Relaxed structures from a DFT study of Zn on Ga's site at the Ga core of the 30° Shockley partial in GaAs (F-43m)

They can include metastable forms and reference structures, such as a clean host or a free molecule. Learned potentials proposed many of the starting structures, and made any amorphous part.

The defect in the dipole's cell (As288Ga287Zn, charge -1), relaxed in r2SCAN:
576
Lattice="21.4436 -19.6645 0.9696 20.3312 19.6645 -0.8532 0 0 16.0337" pbc="T T T"
As 12.495 9.411 -0.36
Ga 28.725 10.226 -0.286
As 17.198 6.134 -0.183
As 24.156 6.119 -0.151
Ga 26.469 6.926 -0.195
As 19.492 9.394 -0.163
As 26.43 9.382 -0.209
Ga 14.832 10.218 -0.233
Ga 21.811 10.204 -0.156
As 14.857 12.677 -0.205
Ga 17.261 3.683 -0.118
Ga 24.218 3.665 -0.094
Ga 19.52 6.94 -0.15
As 21.808 12.66 -0.122
Ga 17.189 13.489 -0.132
Ga 24.118 13.475 -0.15
As 24.139 15.931 -0.076
Ga 22.024 0.398 0.046
As 17.253 15.944 -0.046
Ga 19.583 16.778 -0.019
As 12.968 -0.455 0.141
Ga 15.214 0.415 0.053
Ga 26.861 -2.852 0.238
Ga 12.986 -2.917 0.288
As 29.294 -6.932 0.401
As 31.645 -3.58 0.396
Ga 10.729 -6.307 0.47
Ga 31.624 -6.058 0.495
As 10.757 -3.896 0.476
As 8.39 -7.004 0.593
Ga 6.101 -2.899 0.72
Ga 34.005 -2.8 0.859
As 6.141 -0.424 0.859
Ga 3.903 0.445 0.966
As 41.226 -0.423 1.099
Ga 38.934 0.412 1.16
As 4.221 2.888 1.204
As 34.159 -0.366 1.275
Ga 6.581 3.691 1.267
As 6.636 6.149 1.369
Ga 34.467 3.729 1.492
As 34.52 6.18 1.543
Ga 8.981 6.936 1.557
Ga 11.329 10.26 1.617
As 11.427 2.812 1.683
As 32.187 3.015 1.685
As 13.69 6.134 1.722
Ga 29.927 6.993 1.697
As 29.888 9.437 1.689
As 9.583 -0.62 1.764
Ga 13.743 3.678 1.798
As 27.634 6.122 1.794
Ga 16.02 6.947 1.806
As 16.003 9.403 1.785
As 22.966 9.385 1.843
Ga 18.33 10.213 1.839
Ga 25.278 10.196 1.806
As 25.265 12.65 1.835
As 18.432 2.857 1.91
As 25.379 2.855 1.909
Ga 20.747 3.669 1.921
Ga 27.69 3.657 1.883
As 20.683 6.122 1.863
Ga 23 6.931 1.855
As 18.342 12.669 1.875
Ga 20.662 13.486 1.893
As 23.215 -0.421 2.048
As 30.042 -0.395 1.966
Ga 25.518 0.403 2.013
As 20.711 15.943 1.977
Ga 23.027 16.774 1.958
As 16.276 -0.414 2.113
Ga 11.765 0.398 2.075
Ga 18.575 0.409 2.069
As 18.728 -16.789 2.209
Ga 21.038 -15.959 2.175
As 21.04 -3.687 2.19
Ga 16.407 -2.868 2.217
Ga 23.353 -2.871 2.192
As 21.103 -13.503 2.251
Ga 16.483 -12.676 2.312
Ga 23.421 -12.684 2.261
As 16.499 -10.223 2.336
As 23.447 -10.227 2.289
Ga 18.804 -9.408 2.291
Ga 25.771 -9.411 2.332
As 18.786 -6.955 2.274
As 25.766 -6.956 2.306
Ga 21.097 -6.139 2.257
As 14.115 -3.703 2.307
As 28.053 -3.675 2.284
Ga 30.373 -2.802 2.319
Ga 14.153 -6.159 2.353
Ga 28.092 -6.128 2.377
Ga 9.556 -3.009 2.408
Ga 32.17 0.687 2.373
As 30.449 -10.253 2.484
Ga 11.873 -9.445 2.47
As 11.861 -6.999 2.495
As 32.793 -6.93 2.536
Ga 7.236 -6.201 2.615
As 7.251 -3.755 2.669
Ga 7.495 0.417 2.746
Ga 35.137 -6.146 2.757
As 35.191 -3.692 2.842
Ga 37.545 -2.886 2.937
As 2.835 -0.424 2.975
Ga 0.55 0.421 3.035
As 37.787 -0.435 3.144
Ga 35.501 0.373 3.241
As 7.796 2.831 3.259
As 35.604 2.859 3.459
Ga 10.17 3.591 3.608
As 10.164 6.076 3.594
Ga 33.347 6.985 3.562
As 12.495 9.409 3.649
Zn 31.08 3.85 3.685
As 31.051 6.238 3.679
Ga 12.493 6.936 3.7
Ga 28.743 10.22 3.718
As 14.926 2.856 3.846
As 17.192 6.126 3.827
Ga 26.479 6.936 3.801
As 19.493 9.393 3.845
As 26.438 9.392 3.798
Ga 14.829 10.223 3.777
As 14.848 12.684 3.807
As 21.916 2.853 3.935
As 28.86 2.86 3.853
Ga 17.254 3.672 3.895
Ga 24.223 3.664 3.91
As 24.166 6.121 3.856
Ga 19.516 6.937 3.859
Ga 21.813 10.207 3.851
As 21.82 12.665 3.884
Ga 17.181 13.49 3.882
Ga 24.134 13.484 3.857
As 24.183 15.945 3.93
Ga 22.06 0.402 4.043
Ga 28.892 0.409 3.98
As 17.235 15.945 3.973
Ga 19.562 16.776 3.994
As 19.765 -0.417 4.064
As 26.619 -0.432 4.059
Ga 15.056 0.411 4.087
As 22.184 -16.782 4.172
Ga 17.562 -15.969 4.23
Ga 24.511 -15.95 4.184
As 17.576 -3.689 4.218
As 24.525 -3.697 4.22
Ga 19.877 -2.868 4.185
As 12.731 -0.434 4.198
As 17.632 -13.508 4.298
As 24.582 -13.496 4.268
Ga 19.939 -12.688 4.264
Ga 26.914 -12.681 4.332
As 19.96 -10.23 4.292
Ga 22.275 -9.413 4.289
As 15.328 -6.961 4.341
As 22.261 -6.959 4.271
Ga 17.629 -6.141 4.28
Ga 24.581 -6.147 4.294
Ga 12.939 -2.884 4.3
Ga 26.843 -2.868 4.252
As 13.053 -10.24 4.438
As 26.949 -10.22 4.351
Ga 15.344 -9.411 4.351
As 29.298 -6.929 4.408
As 31.659 -3.577 4.398
Ga 29.283 -9.401 4.459
Ga 10.671 -6.143 4.487
Ga 31.629 -6.056 4.5
As 10.636 -3.661 4.5
As 8.384 -6.993 4.604
Ga 6.17 -2.901 4.722
As 6.418 -0.436 4.817
Ga 34.042 -2.838 4.853
Ga 4.091 0.418 4.937
Ga 32.256 0.675 4.864
As 41.154 -0.424 5.128
Ga 38.864 0.415 5.2
As 4.25 2.875 5.201
As 34.377 -0.432 5.27
Ga 6.596 3.681 5.26
As 6.646 6.142 5.365
Ga 34.48 3.734 5.494
As 34.527 6.183 5.537
As 32.212 2.983 5.627
Ga 8.986 6.936 5.558
Ga 11.329 10.263 5.625
As 11.385 2.789 5.714
As 13.678 6.116 5.734
Ga 29.923 7.002 5.682
As 29.887 9.443 5.719
Ga 13.723 3.653 5.815
Ga 27.675 3.662 5.807
As 27.63 6.128 5.797
Ga 16.012 6.937 5.814
As 16 9.395 5.791
Ga 18.328 10.207 5.845
Ga 25.277 10.191 5.812
As 25.26 12.644 5.849
As 30.237 -0.346 5.94
As 18.438 2.857 5.917
As 25.37 2.854 5.926
Ga 20.751 3.669 5.928
As 20.685 6.122 5.869
Ga 23.001 6.929 5.858
As 22.965 9.383 5.851
As 18.345 12.664 5.879
Ga 20.666 13.485 5.896
Ga 18.593 0.408 6.042
Ga 25.48 0.401 6.046
As 20.719 15.942 5.973
Ga 23.035 16.78 5.951
As 16.301 -0.42 6.06
As 23.188 -0.425 6.077
As 18.715 -16.786 6.218
Ga 21.028 -15.957 6.186
As 21.036 -3.688 6.205
Ga 16.409 -2.873 6.21
Ga 23.348 -2.873 6.204
As 21.098 -13.501 6.26
Ga 16.489 -12.674 6.317
Ga 23.416 -12.676 6.271
As 16.5 -10.221 6.346
As 23.447 -10.221 6.297
Ga 18.805 -9.408 6.302
Ga 25.773 -9.404 6.343
As 18.784 -6.954 6.288
As 25.773 -6.947 6.314
Ga 14.159 -6.163 6.346
Ga 21.095 -6.141 6.269
As 14.118 -3.708 6.285
As 28.073 -3.658 6.287
Ga 30.398 -2.77 6.314
Ga 11.625 0.387 6.272
Ga 11.874 -9.448 6.438
As 11.864 -7.004 6.437
Ga 28.102 -6.116 6.384
As 30.451 -10.254 6.49
As 32.79 -6.928 6.545
Ga 7.23 -6.214 6.633
Ga 9.523 -3.008 6.625
As 7.225 -3.772 6.715
Ga 35.131 -6.143 6.777
As 35.176 -3.687 6.878
As 2.873 -0.416 6.913
Ga 7.351 0.438 6.947
Ga 37.527 -2.875 6.957
Ga 0.583 0.421 6.99
As 37.709 -0.417 7.201
As 9.516 -0.613 7.256
Ga 35.41 0.445 7.326
As 7.759 2.857 7.287
As 35.608 2.901 7.479
Ga 10.148 3.608 7.631
As 10.155 6.087 7.605
Ga 33.365 6.981 7.559
Ga 31.11 3.703 7.659
As 31.066 6.167 7.668
Ga 12.489 6.939 7.708
As 12.495 9.411 7.656
Ga 28.726 10.225 7.729
As 28.82 2.887 7.835
As 17.198 6.133 7.834
Ga 26.469 6.927 7.803
As 26.43 9.383 7.808
Ga 14.832 10.218 7.784
As 14.857 12.677 7.811
Ga 29.004 0.446 7.905
As 14.947 2.854 7.852
As 21.91 2.85 7.949
Ga 17.261 3.682 7.9
Ga 24.217 3.665 7.921
As 24.156 6.119 7.866
Ga 19.521 6.94 7.866
As 19.492 9.394 7.854
Ga 21.811 10.204 7.859
As 21.808 12.66 7.894
Ga 17.19 13.489 7.885
Ga 24.118 13.475 7.866
As 24.139 15.931 7.941
As 26.7 -0.407 8.033
As 17.254 15.944 7.969
Ga 19.584 16.778 7.997
As 19.721 -0.417 8.083
Ga 15.213 0.415 8.07
Ga 22.024 0.398 8.063
As 22.194 -16.783 8.17
Ga 17.579 -15.962 8.248
Ga 24.521 -15.953 8.181
As 17.558 -3.687 8.228
As 24.54 -3.683 8.226
Ga 19.863 -2.868 8.195
As 12.968 -0.455 8.159
As 17.636 -13.503 8.308
As 24.587 -13.498 8.267
Ga 19.943 -12.684 8.274
Ga 26.92 -12.691 8.333
As 19.966 -10.227 8.301
Ga 22.28 -9.409 8.299
As 22.269 -6.954 8.279
Ga 17.615 -6.142 8.29
Ga 24.59 -6.137 8.301
Ga 12.986 -2.917 8.305
Ga 26.861 -2.853 8.251
As 13.025 -10.227 8.444
As 26.951 -10.227 8.357
Ga 15.331 -9.417 8.359
As 15.309 -6.962 8.352
As 29.294 -6.932 8.418
As 31.642 -3.58 8.408
Ga 29.283 -9.405 8.467
Ga 10.729 -6.307 8.487
Ga 31.623 -6.059 8.511
As 10.757 -3.896 8.494
As 8.391 -7.004 8.615
Ga 6.101 -2.899 8.736
Ga 34 -2.803 8.876
As 6.142 -0.424 8.876
Ga 3.904 0.445 8.982
As 41.229 -0.424 9.115
Ga 38.938 0.412 9.174
As 4.222 2.888 9.22
As 34.164 -0.363 9.292
Ga 6.582 3.691 9.283
As 6.637 6.149 9.385
Ga 34.49 3.74 9.519
As 34.523 6.185 9.549
Ga 8.982 6.936 9.573
Ga 11.329 10.26 9.634
As 11.427 2.812 9.7
As 32.19 2.994 9.697
As 13.69 6.134 9.738
Ga 29.917 6.987 9.678
As 29.891 9.431 9.709
As 9.582 -0.62 9.781
Ga 13.742 3.677 9.814
As 27.626 6.13 9.806
Ga 16.02 6.947 9.823
As 16.003 9.403 9.802
Ga 25.277 10.196 9.82
As 18.431 2.857 9.929
As 25.385 2.855 9.928
Ga 20.745 3.669 9.939
Ga 27.689 3.672 9.861
As 20.683 6.122 9.88
Ga 22.999 6.932 9.87
As 22.965 9.386 9.86
Ga 18.33 10.213 9.855
As 18.343 12.669 9.891
As 25.265 12.65 9.852
Ga 20.663 13.486 9.91
As 30.041 -0.405 9.969
Ga 25.522 0.403 10.026
As 20.712 15.942 9.993
Ga 23.028 16.774 9.974
As 16.275 -0.415 10.131
As 23.219 -0.419 10.066
Ga 11.765 0.398 10.092
Ga 18.574 0.408 10.087
As 18.737 -16.789 10.225
Ga 21.045 -15.958 10.192
As 21.042 -3.685 10.207
Ga 16.407 -2.869 10.234
Ga 23.355 -2.869 10.209
As 21.106 -13.502 10.267
Ga 16.493 -12.675 10.327
Ga 23.424 -12.683 10.278
As 23.448 -10.226 10.306
Ga 18.806 -9.408 10.307
Ga 25.772 -9.41 10.349
As 18.786 -6.954 10.291
As 25.767 -6.954 10.323
Ga 21.098 -6.138 10.274
As 14.115 -3.705 10.324
As 28.052 -3.675 10.3
Ga 30.374 -2.813 10.336
As 16.499 -10.223 10.351
Ga 14.153 -6.161 10.369
Ga 28.093 -6.129 10.394
Ga 9.556 -3.009 10.425
Ga 32.171 0.655 10.394
As 30.45 -10.253 10.5
Ga 11.875 -9.448 10.481
As 11.86 -7.002 10.512
As 32.794 -6.93 10.552
Ga 7.234 -6.2 10.633
As 7.25 -3.754 10.687
Ga 35.137 -6.146 10.773
Ga 7.495 0.418 10.763
As 35.192 -3.69 10.858
Ga 37.548 -2.888 10.953
As 2.837 -0.424 10.992
Ga 0.553 0.421 11.052
As 37.793 -0.436 11.161
Ga 35.508 0.367 11.257
As 7.796 2.832 11.276
As 35.622 2.855 11.474
Ga 10.17 3.591 11.625
As 10.164 6.076 11.611
Ga 33.378 6.981 11.577
Ga 31.09 3.846 11.705
As 31.048 6.261 11.696
Ga 12.494 6.936 11.716
As 12.495 9.409 11.666
Ga 28.74 10.218 11.735
As 17.191 6.126 11.843
Ga 26.474 6.94 11.818
As 26.435 9.394 11.815
Ga 14.829 10.223 11.794
As 14.849 12.684 11.822
As 14.925 2.855 11.862
As 28.843 2.863 11.862
Ga 17.252 3.672 11.912
Ga 24.225 3.667 11.928
As 24.163 6.122 11.872
Ga 19.515 6.938 11.876
As 19.493 9.393 11.862
Ga 21.812 10.207 11.868
As 21.819 12.665 11.902
Ga 17.181 13.489 11.898
Ga 24.133 13.485 11.874
As 24.183 15.946 11.947
Ga 28.919 0.384 11.998
As 21.919 2.853 11.952
As 17.237 15.944 11.99
Ga 19.564 16.775 12.011
As 19.765 -0.417 12.081
As 26.63 -0.419 12.076
Ga 15.055 0.411 12.104
Ga 22.061 0.403 12.06
As 22.19 -16.782 12.189
Ga 17.581 -15.966 12.246
Ga 24.515 -15.95 12.201
As 17.575 -3.691 12.234
As 24.531 -3.689 12.237
Ga 19.877 -2.869 12.202
As 12.731 -0.435 12.215
As 17.638 -13.506 12.315
As 24.584 -13.495 12.285
Ga 19.946 -12.685 12.28
Ga 26.915 -12.68 12.349
As 19.963 -10.227 12.309
Ga 22.278 -9.41 12.306
As 22.264 -6.955 12.288
Ga 17.628 -6.144 12.296
Ga 24.585 -6.142 12.312
Ga 12.939 -2.885 12.317
Ga 26.851 -2.861 12.27
As 26.95 -10.219 12.368
Ga 15.345 -9.417 12.368
As 15.325 -6.967 12.358
As 29.299 -6.928 12.425
As 31.661 -3.579 12.416
As 13.047 -10.245 12.455
Ga 29.285 -9.4 12.477
Ga 10.67 -6.145 12.504
Ga 31.631 -6.059 12.517
As 10.636 -3.663 12.517
As 8.383 -6.995 12.62
Ga 6.169 -2.899 12.739
As 6.418 -0.434 12.834
Ga 34.043 -2.841 12.87
Ga 32.26 0.649 12.875
Ga 4.091 0.419 12.955
As 41.157 -0.425 13.144
Ga 38.868 0.414 13.218
As 4.251 2.876 13.219
As 34.385 -0.431 13.29
Ga 6.597 3.681 13.277
As 6.647 6.143 13.382
Ga 34.514 3.745 13.5
As 32.23 2.974 13.647
As 34.532 6.188 13.563
Ga 8.987 6.936 13.575
Ga 11.329 10.262 13.642
As 11.384 2.789 13.731
Ga 29.911 6.997 13.735
As 29.889 9.438 13.732
Ga 13.723 3.653 13.832
As 13.678 6.116 13.751
As 27.621 6.134 13.819
Ga 16.011 6.937 13.831
As 16 9.396 13.808
Ga 25.275 10.191 13.832
As 18.437 2.857 13.933
As 25.378 2.856 13.94
Ga 20.749 3.669 13.944
Ga 27.681 3.676 13.857
As 20.685 6.122 13.886
Ga 23 6.93 13.877
As 22.964 9.384 13.868
Ga 18.328 10.208 13.863
As 25.259 12.644 13.866
As 18.345 12.664 13.896
Ga 20.665 13.485 13.914
As 30.246 -0.346 13.97
As 20.719 15.942 13.991
Ga 23.034 16.781 13.968
As 16.3 -0.421 14.077
As 23.192 -0.422 14.093
Ga 18.592 0.408 14.058
Ga 25.485 0.403 14.068
As 18.723 -16.787 14.235
Ga 21.034 -15.956 14.202
As 21.038 -3.687 14.222
Ga 16.409 -2.874 14.227
Ga 23.35 -2.871 14.222
As 21.101 -13.5 14.278
Ga 16.499 -12.672 14.336
Ga 23.419 -12.675 14.288
As 23.449 -10.219 14.314
Ga 18.807 -9.407 14.319
As 18.785 -6.954 14.305
As 25.775 -6.945 14.331
Ga 21.096 -6.139 14.286
As 14.117 -3.71 14.302
As 28.077 -3.654 14.307
Ga 30.405 -2.776 14.338
Ga 11.624 0.387 14.288
As 16.5 -10.22 14.365
Ga 25.775 -9.403 14.36
Ga 14.158 -6.165 14.363
Ga 28.105 -6.114 14.401
As 30.451 -10.254 14.507
Ga 11.876 -9.45 14.46
As 11.863 -7.006 14.454
As 32.791 -6.928 14.563
Ga 7.228 -6.212 14.649
Ga 9.523 -3.007 14.642
As 7.224 -3.771 14.731
Ga 35.132 -6.144 14.793
As 35.178 -3.688 14.894
As 2.873 -0.416 14.931
Ga 37.528 -2.876 14.974
Ga 0.582 0.421 15.008
Ga 7.351 0.439 14.964
As 37.71 -0.419 15.216
As 9.516 -0.613 15.272
As 7.759 2.858 15.305
Ga 35.412 0.443 15.355
As 35.61 2.899 15.493
Ga 10.148 3.609 15.648
As 10.155 6.087 15.622
Ga 33.365 6.982 15.592
Ga 31.112 3.704 15.704
As 31.067 6.168 15.701
Ga 12.489 6.939 15.725
Ga 29.006 0.448 15.939
As 14.947 2.854 15.869
As 28.822 2.889 15.869
As 21.91 2.85 15.961
As 19.721 -0.416 16.098
As 26.701 -0.406 16.054
As 22.194 -16.783 16.189
Ga 24.52 -15.953 16.199
As 17.558 -3.686 16.245
As 24.541 -3.683 16.243
Ga 19.863 -2.868 16.211
Ga 17.581 -15.962 16.259
As 17.636 -13.503 16.328
As 24.587 -13.498 16.285
Ga 19.944 -12.684 16.292
As 19.966 -10.227 16.318
Ga 22.281 -9.408 16.316
As 22.27 -6.953 16.296
Ga 17.615 -6.141 16.307
Ga 24.59 -6.136 16.319
Ga 26.92 -12.691 16.35
As 26.951 -10.227 16.374
Ga 15.331 -9.417 16.379
As 15.309 -6.962 16.369
As 13.025 -10.227 16.466
Ga 29.283 -9.404 16.484
